Relaxed structures from a DFT study of gaseous Li(O2CH); name: (formato)lithium

They can include metastable forms and fragments. An ion may have rearranged or come apart. Learned potentials proposed many of the starting structures.

The neutral form of Li(O2CH) (1 C, 1 H, 1 Li and 2 O atoms, singlet), relaxed in ωB97X-D3(BJ):
5
pbc="F F F"
Li 1.291 -1.019 -0.205
O -0.132 -0.214 -1.092
C -0.342 0.27 0.054
O 0.386 0.013 1.052
H -1.202 0.95 0.19

The cation of Li(O2CH) (1 C, 1 H, 1 Li and 2 O atoms, charge +1, doublet), relaxed in ωB97X-D3(BJ):
5
pbc="F F F"
Li 1.947 -1.262 0.718
O -0.877 0.33 -1.35
C -0.462 0.308 -0.136
O 0.511 -0.31 0.267
H -1.119 0.935 0.5

The anion of Li(O2CH) (1 C, 1 H, 1 Li and 2 O atoms, charge -1, doublet), relaxed in ωB97X-D3(BJ):
5
pbc="F F F"
Li 0.298 1.687 0.314
O 1.008 -0.124 0.468
C -0.077 -0.438 -0.082
O -0.961 0.39 -0.418
H -0.268 -1.514 -0.282
